Relaxed surfaces of CuSbTe (I41md)

Miller indices refer to the conventional cell with roughly a = 4.4 Å, c = 17.7 Å. A slab's termination, or an adsorbate's site, needn't be the most stable one. Unless it was free, the lattice is the bulk crystal's, which may come from another functional.

A (211) slab (10 Cu, 10 Sb and 10 Te atoms), relaxed in r2SCAN with the first 10 atoms held:
30
Lattice="9.369 0 0 -3.0956 9.3324 0 0 0 23.5635" pbc="T T F"
Cu 8.337 1.73 10.43
Sb -1.471 6.763 10.56
Sb 4.245 3.48 11.049
Te 4.504 8.746 11.261
Te 0.852 5.462 11.749
Cu 3.653 1.212 11.896
Cu 6.273 7.26 12.385
Sb -0.439 2.962 12.515
Sb 2.181 9.011 13.003
Te 5.536 4.944 13.215
Sb 4.818 2.248 7.184
Te 5.509 7.436 7.442
Te 2.29 3.448 7.852
Cu 4.892 0.058 8.377
Sb 0.663 1.206 8.617
Cu 6.631 5.668 8.711
Sb 3.216 7.404 9.005
Te 6.505 3.236 9.305
Cu 2.643 5.059 9.901
Te -0.251 9.231 9.851
Te 1.861 1.727 13.685
Cu 1.81 6.605 13.943
Cu 7.138 3.286 14.272
Sb -2.69 8.497 14.608
Cu 1.775 4.161 14.696
Cu 4.043 7.989 14.746
Te 6.371 1.06 15.171
Sb 3.787 5.542 15.331
Te -0.275 7.153 15.499
Sb -0.52 4.413 15.691

A (211) slab (10 Cu, 10 Sb and 10 Te atoms), relaxed in r2SCAN with the first 16 atoms held:
30
Lattice="9.369 0 0 -3.0956 9.3324 0 0 0 23.5635" pbc="T T F"
Sb -0.52 4.413 6.623
Te -0.275 7.153 6.814
Sb 3.787 5.542 6.983
Te 6.371 1.06 7.142
Cu 1.775 4.161 7.618
Cu 4.043 7.989 7.568
Sb -2.69 8.497 7.706
Cu 7.138 3.286 8.042
Cu 1.81 6.605 8.37
Te 1.861 1.727 8.629
Te 5.536 4.944 9.098
Sb 2.181 9.011 9.31
Sb -0.439 2.962 9.799
Cu 6.273 7.26 9.929
Cu 3.653 1.212 10.417
Te 0.852 5.462 10.564
Te 4.46 8.7 11.089
Sb 4.155 3.539 11.173
Sb -1.5 6.732 11.746
Cu 8.269 1.688 11.921
Cu 2.599 5.068 12.431
Te -0.283 9.219 12.445
Te 6.418 3.232 12.94
Sb 3.174 7.391 13.353
Cu 6.587 5.648 13.59
Sb 0.632 1.185 13.693
Cu 4.847 0.057 13.935
Te 2.251 3.439 14.448
Te 5.49 7.416 14.881
Sb 4.789 2.262 15.1

A (211) slab with H added as an adsorbate (10 Cu, 1 H, 10 Sb and 10 Te atoms), relaxed in r2SCAN with the first 15 atoms held:
31
Lattice="9.369 0 0 -3.0956 9.3324 0 0 0 23.5635" pbc="T T F"
Sb 4.818 2.248 5.934
Te 5.509 7.436 6.192
Te 2.29 3.448 6.602
Cu 4.892 0.058 7.127
Sb 0.663 1.206 7.367
Cu 6.631 5.668 7.461
Sb 3.216 7.404 7.755
Te 6.505 3.236 8.055
Te -0.251 9.231 8.601
Cu 2.643 5.059 8.651
Cu 8.337 1.73 9.18
Sb -1.471 6.763 9.31
Sb 4.245 3.48 9.799
Te 4.504 8.746 10.011
Te 0.852 5.462 10.499
Cu 3.529 1.255 10.668
Sb -0.418 2.949 11.226
Cu 6.339 7.41 11.295
Te 5.732 4.858 11.804
Sb 2.117 9.055 11.75
Te 1.873 1.854 12.495
Cu 1.85 6.649 12.651
Cu 4.305 7.986 12.802
Cu 7.278 3.288 13.104
Sb -2.59 8.681 13.534
Cu 1.842 4.296 13.583
Sb 3.955 5.66 13.848
Te 6.579 0.985 13.857
Te -0.077 7.369 14.311
Sb -0.476 4.598 14.578
H -0.519 4.626 16.291

A (211) slab with H added as an adsorbate (10 Cu, 1 H, 10 Sb and 10 Te atoms), relaxed in r2SCAN with the first 15 atoms held:
31
Lattice="9.369 0 0 -3.0956 9.3324 0 0 0 23.5635" pbc="T T F"
Sb 4.818 2.248 5.934
Te 5.509 7.436 6.192
Te 2.29 3.448 6.602
Cu 4.892 0.058 7.127
Sb 0.663 1.206 7.367
Cu 6.631 5.668 7.461
Sb 3.216 7.404 7.755
Te 6.505 3.236 8.055
Te -0.251 9.231 8.601
Cu 2.643 5.059 8.651
Cu 8.337 1.73 9.18
Sb -1.471 6.763 9.31
Sb 4.245 3.48 9.799
Te 4.504 8.746 10.011
Te 0.852 5.462 10.499
Cu 3.559 1.238 10.647
Sb -0.348 2.921 11.279
Cu 6.29 7.348 11.277
Sb 2.177 9.09 11.745
Te 5.692 4.811 11.856
Te 1.906 1.669 12.496
Cu 1.816 6.701 12.625
Cu 4.227 7.758 12.872
Cu 1.491 4.242 13.018
Cu 7.387 3.337 13.145
Sb -2.692 8.544 13.55
Te 6.79 0.908 13.823
Sb 3.727 5.406 13.833
Te -0.062 7.315 14.328
H 7.392 4.391 14.415
Sb -0.223 4.593 14.923

A (211) slab with H added as an adsorbate (10 Cu, 1 H, 10 Sb and 10 Te atoms), relaxed in r2SCAN with the first 16 atoms held:
31
Lattice="9.369 0 0 -3.0956 9.3324 0 0 0 23.5635" pbc="T T F"
Sb -0.52 4.413 6.623
Te -0.275 7.153 6.814
Sb 3.787 5.542 6.983
Te 6.371 1.06 7.142
Cu 1.775 4.161 7.618
Cu 4.043 7.989 7.568
Sb -2.69 8.497 7.706
Cu 7.138 3.286 8.042
Cu 1.81 6.605 8.37
Te 1.861 1.727 8.629
Te 5.536 4.944 9.098
Sb 2.181 9.011 9.31
Sb -0.439 2.962 9.799
Cu 6.273 7.26 9.929
Cu 3.653 1.212 10.417
Te 0.852 5.462 10.564
Te 4.44 8.672 11.08
Sb 4.216 3.53 11.252
Sb -1.48 6.744 11.744
Cu 8.206 1.681 11.859
Cu 2.606 5.067 12.493
Te -0.249 9.236 12.463
Te 6.45 3.186 12.893
Sb 3.132 7.444 13.389
Cu 6.561 5.594 13.533
Sb 0.585 1.167 13.593
Cu 4.817 0.135 14.075
Te 2.076 3.411 14.464
Te 5.508 7.392 14.83
Sb 4.281 2.029 15.674
H 3.105 1.167 16.599

A (211) slab (10 Cu, 10 Sb and 10 Te atoms), relaxed in r2SCAN with the first 15 atoms held:
30
Lattice="9.369 0 0 -3.0956 9.3324 0 0 0 23.5635" pbc="T T F"
Sb 4.818 2.248 5.934
Te 5.509 7.436 6.192
Te 2.29 3.448 6.602
Cu 4.892 0.058 7.127
Sb 0.663 1.206 7.367
Cu 6.631 5.668 7.461
Sb 3.216 7.404 7.755
Te 6.505 3.236 8.055
Te -0.251 9.231 8.601
Cu 2.643 5.059 8.651
Cu 8.337 1.73 9.18
Sb -1.471 6.763 9.31
Sb 4.245 3.48 9.799
Te 4.504 8.746 10.011
Te 0.852 5.462 10.499
Cu 3.603 1.22 10.644
Sb -0.302 2.942 11.327
Cu 6.32 7.383 11.278
Sb 2.122 8.955 11.736
Te 5.767 4.808 11.787
Te 1.975 1.709 12.508
Cu 1.92 6.552 12.649
Cu 4.317 7.884 12.849
Cu 7.205 3.123 13.028
Cu 1.928 4.164 13.462
Sb -2.591 8.569 13.544
Te 6.56 0.85 13.867
Sb 4.001 5.548 13.875
Te -0.152 7.032 14.214
Sb -0.41 4.291 14.395

A (211) slab with Cl added as an adsorbate (1 Cl, 10 Cu, 10 Sb and 10 Te atoms), relaxed in r2SCAN with the first 15 atoms held:
31
Lattice="9.369 0 0 -3.0956 9.3324 0 0 0 23.5635" pbc="T T F"
Sb 4.818 2.248 5.934
Te 5.509 7.436 6.192
Te 2.29 3.448 6.602
Cu 4.892 0.058 7.127
Sb 0.663 1.206 7.367
Cu 6.631 5.668 7.461
Sb 3.216 7.404 7.755
Te 6.505 3.236 8.055
Te -0.251 9.231 8.601
Cu 2.643 5.059 8.651
Cu 8.337 1.73 9.18
Sb -1.471 6.763 9.31
Sb 4.245 3.48 9.799
Te 4.504 8.746 10.011
Te 0.852 5.462 10.499
Cu 3.513 1.248 10.652
Sb -0.298 2.954 11.27
Cu 6.379 7.292 11.406
Sb 2.062 9.05 11.788
Te 5.396 4.873 12.003
Cu 3.97 7.203 12.346
Te 2.071 2.222 12.549
Cu 1.444 6.704 12.75
Cu 2.843 4.693 12.888
Cu 7.338 3.452 13.008
Te -1.024 7.541 13.305
Te 6.335 1.247 13.877
Sb -0.244 5.044 14.066
Sb 5.309 8.586 14.136
Sb 3.565 6.35 14.822
Cl 1.882 7.626 15.979

A (211) slab with Cl added as an adsorbate (1 Cl, 10 Cu, 10 Sb and 10 Te atoms), relaxed in r2SCAN with the first 16 atoms held:
31
Lattice="9.369 0 0 -3.0956 9.3324 0 0 0 23.5635" pbc="T T F"
Sb -0.52 4.413 6.623
Te -0.275 7.153 6.814
Sb 3.787 5.542 6.983
Te 6.371 1.06 7.142
Cu 1.775 4.161 7.618
Cu 4.043 7.989 7.568
Sb -2.69 8.497 7.706
Cu 7.138 3.286 8.042
Cu 1.81 6.605 8.37
Te 1.861 1.727 8.629
Te 5.536 4.944 9.098
Sb 2.181 9.011 9.31
Sb -0.439 2.962 9.799
Cu 6.273 7.26 9.929
Cu 3.653 1.212 10.417
Te 0.852 5.462 10.564
Sb 4.16 3.529 11.144
Te 4.461 8.705 11.067
Sb -1.557 6.745 11.826
Cu 8.241 1.695 11.909
Cu 2.601 5.041 12.436
Te -0.252 9.234 12.469
Te 6.447 3.331 12.783
Sb 3.279 7.353 13.338
Sb 0.675 1.307 13.648
Cu 4.955 0.046 13.884
Cu 7.188 5.576 13.973
Te 2.387 3.454 14.491
Te 5.685 7.443 14.71
Sb 4.953 2.306 14.983
Cl -0.746 4.504 15.24

A (211) slab with Cl added as an adsorbate (1 Cl, 10 Cu, 10 Sb and 10 Te atoms), relaxed in r2SCAN with the first 16 atoms held:
31
Lattice="9.369 0 0 -3.0956 9.3324 0 0 0 23.5635" pbc="T T F"
Sb -0.52 4.413 6.623
Te -0.275 7.153 6.814
Sb 3.787 5.542 6.983
Te 6.371 1.06 7.142
Cu 1.775 4.161 7.618
Cu 4.043 7.989 7.568
Sb -2.69 8.497 7.706
Cu 7.138 3.286 8.042
Cu 1.81 6.605 8.37
Te 1.861 1.727 8.629
Te 5.536 4.944 9.098
Sb 2.181 9.011 9.31
Sb -0.439 2.962 9.799
Cu 6.273 7.26 9.929
Cu 3.653 1.212 10.417
Te 0.852 5.462 10.564
Te 4.442 8.679 11.09
Sb 4.144 3.552 11.177
Sb -1.435 6.798 11.7
Cu 8.187 1.685 11.893
Te -0.238 9.213 12.438
Cu 2.574 5.046 12.497
Te 6.392 3.298 12.906
Sb 3.22 7.384 13.401
Cu 6.637 5.72 13.544
Sb 0.412 1.184 13.829
Cu 4.874 0.053 13.928
Te 2.248 3.379 14.493
Te 5.611 7.526 14.853
Sb 4.831 2.283 15.088
Cl 8.272 1.985 15.665

A (211) slab (10 Cu, 10 Sb and 10 Te atoms), relaxed in r2SCAN with the first 15 atoms held:
30
Lattice="9.369 0 0 -3.0956 9.3324 0 0 0 23.5635" pbc="T T F"
Sb 4.818 2.248 5.934
Te 5.509 7.436 6.192
Te 2.29 3.448 6.602
Cu 4.892 0.058 7.127
Sb 0.663 1.206 7.367
Cu 6.631 5.668 7.461
Sb 3.216 7.404 7.755
Te 6.505 3.236 8.055
Te -0.251 9.231 8.601
Cu 2.643 5.059 8.651
Cu 8.337 1.73 9.18
Sb -1.471 6.763 9.31
Sb 4.245 3.48 9.799
Te 4.504 8.746 10.011
Te 0.852 5.462 10.499
Cu 3.51 1.248 10.638
Sb -0.369 2.984 11.26
Cu 6.279 7.234 11.298
Sb 2.099 9.041 11.712
Te 5.364 4.904 12.018
Te 2.024 2.249 12.476
Cu 1.207 6.799 12.679
Cu 2.823 4.655 12.8
Cu 3.892 6.928 12.861
Cu 7.372 3.565 13.069
Te -1.285 7.853 13.13
Te 6.195 1.253 13.86
Sb -0.511 5.491 14.285
Sb 2.37 6.055 14.94
Sb 4.28 8.272 15.006

A (103) slab (6 Cu, 6 Sb and 6 Te atoms), relaxed in r2SCAN with the first 9 atoms held:
18
Lattice="4.3972 0 0 -2.1986 11.0279 0 0 0 22.4737" pbc="T T F"
Sb 2.199 7.968 5.735
Te 0 4.626 6.264
Cu 2.199 0.782 6.656
Sb 0 1.897 6.801
Cu 2.199 5.743 6.912
Te 0 9.34 7.05
Sb 2.199 5.395 9.414
Cu 0 9.309 9.592
Te 0 2.073 9.679
Sb 2.199 10.25 10.285
Cu 2.199 3.131 10.461
Te 0 6.906 10.597
Sb 2.199 2.832 12.949
Cu 0 6.591 13.133
Te 2.199 10.259 13.183
Cu 2.199 0.404 13.444
Sb 2.199 7.543 13.947
Te 0 4.244 14.165

A (103) slab (6 Cu, 6 Sb and 6 Te atoms), relaxed in r2SCAN with the first 9 atoms held:
18
Lattice="4.3972 0 0 -2.1986 11.0279 0 0 0 22.4737" pbc="T T F"
Te 0 4.286 5.815
Sb 2.199 7.565 6.036
Cu 2.199 0.428 6.517
Te 2.199 10.285 6.786
Cu 0 6.624 6.873
Sb 2.199 2.857 7.012
Te 0 6.93 9.414
Cu 2.199 3.138 9.5
Sb 2.199 10.251 9.679
Te 0 2.075 10.279
Cu 0 9.284 10.353
Sb 2.199 5.431 10.604
Te 0 9.322 12.907
Cu 2.199 5.743 13.107
Sb 0 1.884 13.156
Cu 2.199 0.766 13.294
Te 0 4.611 13.721
Sb 2.199 7.983 14.254

A (103) slab with H added as an adsorbate (12 Cu, 1 H, 12 Sb and 12 Te atoms), relaxed in r2SCAN with the first 18 atoms held:
37
Lattice="8.7944 0 0 -2.1986 11.0279 0 0 0 22.4737" pbc="T T F"
Sb 2.199 7.968 5.735
Sb 6.596 7.968 5.735
Te 0 4.626 6.264
Te 4.397 4.626 6.264
Cu 2.199 0.782 6.656
Cu 6.596 0.782 6.656
Sb 0 1.897 6.801
Sb 4.397 1.897 6.801
Cu 2.199 5.743 6.912
Cu 6.596 5.743 6.912
Te 0 9.34 7.05
Te 4.397 9.34 7.05
Sb 2.199 5.395 9.414
Sb 6.596 5.395 9.414
Cu 0 9.309 9.592
Cu 4.397 9.309 9.592
Te 0 2.073 9.679
Te 4.397 2.073 9.679
Sb 2.199 10.239 10.28
Sb 6.595 10.253 10.269
Cu 2.2 3.137 10.453
Cu 6.594 3.132 10.465
Te -0.03 6.909 10.573
Te 4.427 6.91 10.572
Sb 2.194 2.904 12.948
Sb 6.6 2.898 12.96
Cu -0.052 6.623 13.134
Cu 4.455 6.619 13.133
Te 6.599 10.314 13.171
Te 2.199 10.406 13.169
Cu 2.178 0.486 13.445
Cu 6.62 0.479 13.448
Sb 2.202 7.577 13.788
Sb 6.598 7.619 13.975
Te -0.001 4.299 14.171
Te 4.397 4.29 14.165
H 2.199 7.959 15.455

A (103) slab with H added as an adsorbate (12 Cu, 1 H, 12 Sb and 12 Te atoms), relaxed in r2SCAN with the first 18 atoms held:
37
Lattice="8.7944 0 0 -2.1986 11.0279 0 0 0 22.4737" pbc="T T F"
Sb 2.199 7.968 5.735
Sb 6.596 7.968 5.735
Te 0 4.626 6.264
Te 4.397 4.626 6.264
Cu 2.199 0.782 6.656
Cu 6.596 0.782 6.656
Sb 0 1.897 6.801
Sb 4.397 1.897 6.801
Cu 2.199 5.743 6.912
Cu 6.596 5.743 6.912
Te 0 9.34 7.05
Te 4.397 9.34 7.05
Sb 2.199 5.395 9.414
Sb 6.596 5.395 9.414
Cu 0 9.309 9.592
Cu 4.397 9.309 9.592
Te 0 2.073 9.679
Te 4.397 2.073 9.679
Sb 6.592 10.234 10.298
Sb 2.199 10.257 10.28
Cu 2.193 3.133 10.465
Cu 6.594 3.139 10.456
Te 0.055 6.903 10.539
Te 4.377 6.91 10.61
H 7.127 7.044 12.609
Sb 6.536 2.875 12.947
Sb 2.141 2.895 12.957
Cu -0.138 6.618 13.114
Cu 4.229 6.646 13.168
Te 2.129 10.31 13.18
Te 6.537 10.338 13.197
Cu 2.143 0.472 13.45
Cu 6.528 0.452 13.447
Sb 2.047 7.59 13.918
Te -0.079 4.274 14.177
Te 4.346 4.291 14.162
Sb 6.39 7.597 14.159

A (103) slab with Cl added as an adsorbate (1 Cl, 12 Cu, 12 Sb and 12 Te atoms), relaxed in r2SCAN with the first 18 atoms held:
37
Lattice="8.7944 0 0 -2.1986 11.0279 0 0 0 22.4737" pbc="T T F"
Sb 2.199 7.968 5.735
Sb 6.596 7.968 5.735
Te 0 4.626 6.264
Te 4.397 4.626 6.264
Cu 2.199 0.782 6.656
Cu 6.596 0.782 6.656
Sb 0 1.897 6.801
Sb 4.397 1.897 6.801
Cu 2.199 5.743 6.912
Cu 6.596 5.743 6.912
Te 0 9.34 7.05
Te 4.397 9.34 7.05
Sb 2.199 5.395 9.414
Sb 6.596 5.395 9.414
Cu 0 9.309 9.592
Cu 4.397 9.309 9.592
Te 0 2.073 9.679
Te 4.397 2.073 9.679
Sb 2.199 10.242 10.282
Sb 6.595 10.251 10.275
Cu 2.201 3.137 10.456
Cu 6.594 3.132 10.463
Te -0.022 6.912 10.581
Te 4.419 6.913 10.58
Sb 2.195 2.884 12.951
Sb 6.601 2.878 12.956
Cu -0.07 6.601 13.132
Cu 4.477 6.599 13.132
Te 6.599 10.3 13.177
Te 2.2 10.383 13.162
Cu 2.182 0.464 13.451
Cu 6.616 0.458 13.453
Sb 2.203 7.512 13.758
Sb 6.6 7.614 14.004
Te -0.004 4.278 14.176
Te 4.4 4.271 14.167
Cl 2.202 7.858 16.113

A (103) slab with Cl added as an adsorbate (1 Cl, 12 Cu, 12 Sb and 12 Te atoms), relaxed in r2SCAN with the first 18 atoms held:
37
Lattice="8.7944 0 0 -2.1986 11.0279 0 0 0 22.4737" pbc="T T F"
Te 0 4.286 5.815
Te 4.397 4.286 5.815
Sb 2.199 7.565 6.036
Sb 6.596 7.565 6.036
Cu 2.199 0.428 6.517
Cu 6.596 0.428 6.517
Te 2.199 10.285 6.786
Te 6.596 10.285 6.786
Cu 0 6.624 6.873
Cu 4.397 6.624 6.873
Sb 2.199 2.857 7.012
Sb 6.596 2.857 7.012
Te 0 6.93 9.414
Te 4.397 6.93 9.414
Cu 2.199 3.138 9.5
Cu 6.596 3.138 9.5
Sb 2.199 10.251 9.679
Sb 6.596 10.251 9.679
Te -0.001 2.075 10.28
Te 4.397 2.076 10.281
Cu -0.002 9.284 10.353
Cu 4.4 9.284 10.357
Sb 2.199 5.427 10.583
Sb 6.596 5.424 10.618
Te 4.501 9.35 12.906
Te -0.105 9.368 12.899
Cu 2.201 5.352 13.115
Cu 6.6 5.75 13.124
Sb -0.005 1.858 13.163
Sb 4.401 1.852 13.163
Cu 2.198 0.786 13.331
Cu 6.595 0.77 13.327
Sb 2.192 7.783 13.753
Te -0.063 4.546 13.865
Te 4.466 4.537 13.855
Sb 6.606 7.972 14.309
Cl 2.205 8.427 16.056
